Relaxed structures: R-3m NaInS2(10-14) on Pca21 CoAsS(100)

2 cells of NaInS2(10-14) on 2 of CoAsS(100), with [1-210] along [01-1]; the film is strained by +3.0% and −0.8% in the plane and −0.6% along its normal. The learned potential PET-MAD placed the film on the substrate, for up to three pairs of terminations. DFT then relaxed up to 6 Å on each side of the interface, with the rest of the substrate held and the rest of the film rigid, and the same atoms of each slab alone.

The interface (32 As, 32 Co, 14 In, 14 Na and 60 S atoms), relaxed in r2SCAN+rVV10:
152
Lattice="5.5386 5.5501 0 -5.5386 5.5501 0 0 0 53.76" pbc="T T F"
S -4.835 6.213 7.084
S 0.704 6.213 7.084
As 2.024 3.378 7.156
As 2.024 8.928 7.156
Co -2.825 6.887 7.81
Co 2.714 6.887 7.81
Co 0.047 4.252 7.883
Co 0.048 9.802 7.883
S -2.099 4.829 8.249
S 3.44 4.829 8.249
As -0.653 2.051 8.312
As -0.653 7.601 8.312
As -3.439 7.623 9.844
As 2.099 7.623 9.844
S 0.664 4.829 9.863
S 0.664 10.38 9.863
Co -0.002 1.324 10.525
Co -2.774 4.22 10.459
Co 2.764 4.22 10.459
Co -0.002 6.874 10.525
As -0.666 3.483 11.142
S -2.095 6.264 11.127
S 3.444 6.264 11.127
As -0.666 9.033 11.142
S 0.666 0.723 12.595
As -3.42 3.498 12.585
As 2.119 3.498 12.585
S 0.666 6.274 12.595
Co -2.766 6.885 13.22
Co 2.772 6.885 13.22
Co 0.003 4.215 13.278
Co 0.003 9.765 13.278
As -0.65 2.052 13.913
S -2.103 4.827 13.903
S 3.435 4.827 13.903
As -0.65 7.602 13.913
S 0.666 4.827 15.367
As -3.42 7.602 15.356
As 2.119 7.602 15.356
S 0.666 10.377 15.367
Co 0.003 1.335 16.05
Co -2.766 4.215 15.992
Co 2.772 4.215 15.992
Co 0.003 6.885 16.05
As -0.65 3.498 16.685
S -2.103 6.274 16.675
S 3.435 6.274 16.675
As -0.65 9.048 16.685
S 0.666 0.723 18.139
As -3.42 3.498 18.128
As 2.119 3.498 18.128
S 0.666 6.274 18.139
Co 0.003 4.215 18.822
Co -2.766 6.885 18.764
Co 2.772 6.885 18.764
Co 0.003 9.765 18.822
S -2.103 4.827 19.447
S 3.435 4.827 19.447
As -0.65 2.052 19.457
As -0.65 7.602 19.457
S 0.666 4.827 20.911
As -3.42 7.602 20.901
As 2.119 7.602 20.901
S 0.666 10.377 20.911
Co -2.766 4.215 21.536
Co 2.772 4.215 21.536
Co 0.003 1.335 21.594
Co 0.003 6.885 21.594
As -0.65 3.498 22.229
S -2.103 6.274 22.219
S 3.435 6.274 22.219
As -0.65 9.048 22.229
S 0.663 0.73 23.684
As -3.429 3.488 23.659
As 2.116 3.497 23.679
S 0.673 6.27 23.679
Co -2.776 6.893 24.316
Co 2.768 6.884 24.305
Co 0.008 4.217 24.366
Co 0 9.775 24.36
S -2.102 4.827 24.947
As -0.649 2.057 25.018
S 3.416 4.821 25.015
As -0.657 7.621 24.96
As 2.121 7.611 26.44
S 0.679 4.83 26.534
S -4.852 4.867 26.462
As -3.438 7.636 26.508
Co -2.73 4.254 26.915
Co -0.024 6.901 27.014
Co -0.03 1.366 27.13
Co 2.827 4.236 27.125
S -2.046 6.212 27.611
As -0.73 3.462 27.707
S 3.434 6.288 27.71
As -0.611 9.002 27.657
S 2.625 3.775 29.546
S 0.278 1.003 29.61
In -2.762 6.76 30.117
In 0.053 9.547 30.152
S -2.892 3.991 30.31
Na -0.014 3.965 30.347
Na 2.714 6.692 30.251
S -0.12 6.808 30.326
S -2.869 6.804 32.731
S -0.149 9.589 32.719
Na -0.175 1.328 32.821
Na 2.57 4.097 32.833
In -2.973 4.11 32.874
In -0.192 6.875 32.881
S -0.297 4.189 33.029
S 2.479 6.976 33.012
S -2.968 4.116 35.489
S -0.199 6.891 35.489
In -0.311 4.206 35.597
Na -3.078 6.983 35.598
In 2.459 6.981 35.597
Na -0.309 9.759 35.598
S -0.419 1.524 35.706
S 2.351 4.299 35.706
S -0.298 4.214 38.212
S 2.472 6.989 38.212
In -0.409 1.53 38.321
Na -3.177 4.307 38.322
In 2.36 4.305 38.321
Na -0.408 7.082 38.322
S -3.287 7.173 38.43
S -0.517 9.948 38.43
S -0.396 1.538 40.936
S 2.373 4.313 40.936
Na -0.506 4.406 41.046
In -3.277 7.179 41.045
Na 2.263 7.181 41.046
In -0.508 9.954 41.045
S -3.385 4.497 41.154
S -0.616 7.272 41.154
S -3.27 7.166 43.683
S -0.5 9.941 43.683
Na -0.598 1.71 43.822
In -3.39 4.509 43.78
Na 2.171 4.485 43.822
S -0.709 4.596 43.766
In -0.621 7.285 43.78
S 2.061 7.372 43.766
In -0.609 4.49 46.282
In 2.161 7.265 46.282
S -3.304 4.429 46.405
S -0.534 7.204 46.405
Na -3.466 7.358 46.559
Na -0.697 10.133 46.559
S -0.846 1.952 46.722
S 1.923 4.727 46.722

The strained slab of R-3m NaInS2(10-14) alone (14 In, 14 Na and 28 S atoms), relaxed in r2SCAN+rVV10:
56
Lattice="5.5386 5.5501 0 -5.5386 5.5501 0 0 0 30.24" pbc="T T F"
S 0.062 1.134 6.72
S 2.831 3.909 6.72
Na -0.089 4.051 6.882
Na 2.68 6.826 6.882
S -3.02 4.206 7.036
S -0.25 6.981 7.036
In -2.945 6.921 7.16
In -0.176 9.696 7.16
Na -0.187 1.372 9.618
Na 2.582 4.147 9.618
In -2.935 4.125 9.661
S -2.845 6.812 9.676
In -0.165 6.9 9.661
S -0.076 9.587 9.676
S -0.284 4.242 9.759
S 2.485 7.017 9.759
S -2.938 4.138 12.287
S -0.168 6.913 12.287
In -0.28 4.228 12.395
Na -3.047 7.006 12.396
In 2.49 7.003 12.395
Na -0.278 9.781 12.396
S -0.388 1.546 12.504
S 2.381 4.321 12.504
S -0.267 4.237 15.011
S 2.502 7.012 15.011
In -0.378 1.552 15.119
Na -3.146 4.329 15.12
In 2.391 4.327 15.119
Na -0.377 7.104 15.12
S -3.256 7.195 15.228
S -0.487 9.97 15.228
S -0.366 1.56 17.735
S 2.404 4.335 17.735
Na -0.475 4.428 17.844
In -3.246 7.201 17.843
Na 2.294 7.203 17.844
In -0.477 9.976 17.843
S -3.354 4.519 17.952
S -0.585 7.294 17.952
S -3.239 7.188 20.481
S -0.47 9.963 20.481
Na -0.567 1.732 20.62
In -3.359 4.532 20.578
Na 2.202 4.508 20.62
S -0.678 4.619 20.564
In -0.59 7.307 20.578
S 2.091 7.394 20.564
In -0.578 4.512 23.08
In 2.191 7.287 23.08
S -3.273 4.451 23.203
S -0.504 7.226 23.203
Na -3.436 7.38 23.357
Na -0.666 10.156 23.357
S -0.815 1.974 23.52
S 1.954 4.749 23.52
